Relaxed structures: LaSnO2Br

In LaSnO2Br, a fraction x of the La atoms was replaced by Bi. Every composition used one cell of 15 atoms with 3 of these sites, and the atoms and the lattice relaxed.

LaSnO2Br (Fmm2), relaxed in HSE06 (VASP):
{"group": "Fmm2", "cell": {"a": 5.667, "b": 17.094, "c": 12.36}, "sites": [["Br", "4a", 0, 0, 0.3315], ["Br", "8c", 0, 0.1664, 0.8426], ["La", "4a", 0, 0, 0.6885], ["La", "8c", 0, 0.1619, 0.4772], ["O", "8b", 0.25, 0.25, 0.0689], ["O", "16e", 0.2457, 0.083, 0.0866], ["Sn", "4a", 0, 0, 0.0027], ["Sn", "8c", 0, 0.1711, 0.1623]]}

La2BiSn3O6Br3 (Cm), relaxed in PBEsol (VASP):
{"group": "Cm", "cell": {"a": 12.044, "b": 5.624, "c": 10.363, "beta": 125.31}, "sites": [["Bi", "2a", 0.3257, 0, 0.0108], ["Br", "2a", 0.0007, 0, 0.6606], ["Br", "2a", 0.1717, 0.5, 0.0009], ["Br", "2a", 0.331, 0, 0.3363], ["La", "2a", 0.1345, 0.5, 0.6615], ["La", "2a", 0.1943, 0.5, 0.3371], ["O", "4b", 0.0033, 0.2495, 0.1642], ["O", "4b", 0.1663, 0.2476, 0.4999], ["O", "4b", 0.3211, 0.2447, 0.8353], ["Sn", "2a", 0.0007, 0, 0.9901], ["Sn", "2a", 0.3352, 0, 0.6721], ["Sn", "2a", 0.4958, 0.5, 0.3317]]}

La2BiSn3O6Br3 (Cm), relaxed in r2SCAN (VASP):
{"group": "Cm", "cell": {"a": 12.468, "b": 5.647, "c": 10.514, "beta": 126.16}, "sites": [["Bi", "2a", 0.3297, 0, 0.012], ["Br", "2a", 0.0022, 0, 0.6586], ["Br", "2a", 0.1733, 0.5, 0.0006], ["Br", "2a", 0.3302, 0, 0.3382], ["La", "2a", 0.1354, 0.5, 0.6609], ["La", "2a", 0.1932, 0.5, 0.3376], ["O", "4b", 0.004, 0.2495, 0.1633], ["O", "4b", 0.1665, 0.2467, 0.5], ["O", "4b", 0.3194, 0.2437, 0.8361], ["Sn", "2a", 0.3316, 0, 0.6729], ["Sn", "2a", 0.4961, 0.5, 0.9889], ["Sn", "2a", 0.4997, 0.5, 0.3316]]}

LaBi2Sn3O6Br3 (Cm), relaxed in PBEsol (VASP):
{"group": "Cm", "cell": {"a": 12.249, "b": 5.592, "c": 10.379, "beta": 126.03}, "sites": [["Bi", "2a", 0.1501, 0.5, 0.6601], ["Bi", "2a", 0.1747, 0.5, 0.3278], ["Br", "2a", 0.0133, 0, 0.6725], ["Br", "2a", 0.1762, 0.5, 0.0004], ["Br", "2a", 0.3309, 0, 0.3291], ["La", "2a", 0.3046, 0, 0.0028], ["O", "4b", 0.1703, 0.2546, 0.4999], ["O", "4b", 0.3227, 0.2548, 0.8313], ["O", "4b", 0.4998, 0.2497, 0.169], ["Sn", "2a", 0.3448, 0, 0.6743], ["Sn", "2a", 0.4913, 0.5, 0.3364], ["Sn", "2a", 0.4995, 0.5, 0.9962]]}

LaBi2Sn3O6Br3 (Cm), relaxed in r2SCAN (VASP):
{"group": "Cm", "cell": {"a": 12.78, "b": 5.607, "c": 10.542, "beta": 127.02}, "sites": [["Bi", "2a", 0.1534, 0.5, 0.66], ["Bi", "2a", 0.1696, 0.5, 0.3268], ["Br", "2a", 0.0186, 0, 0.6759], ["Br", "2a", 0.1807, 0.5, 0.0001], ["Br", "2a", 0.3297, 0, 0.3263], ["La", "2a", 0.3058, 0, 0.0036], ["O", "4b", 0.1709, 0.2553, 0.5], ["O", "4b", 0.3206, 0.2554, 0.8304], ["O", "4b", 0.4999, 0.2495, 0.1698], ["Sn", "2a", 0.3403, 0, 0.6749], ["Sn", "2a", 0.4943, 0.5, 0.995], ["Sn", "2a", 0.4957, 0.5, 0.337]]}

BiSnO2Br (Fmm2), relaxed in PBEsol (VASP):
{"group": "Fmm2", "cell": {"a": 5.548, "b": 16.657, "c": 12.361}, "sites": [["Bi", "4a", 0, 0, 0.6774], ["Bi", "8c", 0, 0.1647, 0.4818], ["Br", "4a", 0, 0, 0.3305], ["Br", "8c", 0, 0.1668, 0.8428], ["O", "8b", 0.25, 0.25, 0.0738], ["O", "16e", 0.2453, 0.0836, 0.5832], ["Sn", "4a", 0, 0, 0.9862], ["Sn", "8c", 0, 0.1691, 0.1739]]}

BiSnO2Br (Fmm2), relaxed in r2SCAN (VASP):
{"group": "Fmm2", "cell": {"a": 5.563, "b": 16.702, "c": 12.832}, "sites": [["Bi", "4a", 0, 0, 0.6734], ["Bi", "8c", 0, 0.1649, 0.4843], ["Br", "4a", 0, 0, 0.3298], ["Br", "8c", 0, 0.1675, 0.8469], ["O", "8b", 0.25, 0.25, 0.0722], ["O", "16e", 0.2447, 0.0836, 0.5832], ["Sn", "4a", 0, 0, 0.9896], ["Sn", "8c", 0, 0.1692, 0.1693]]}
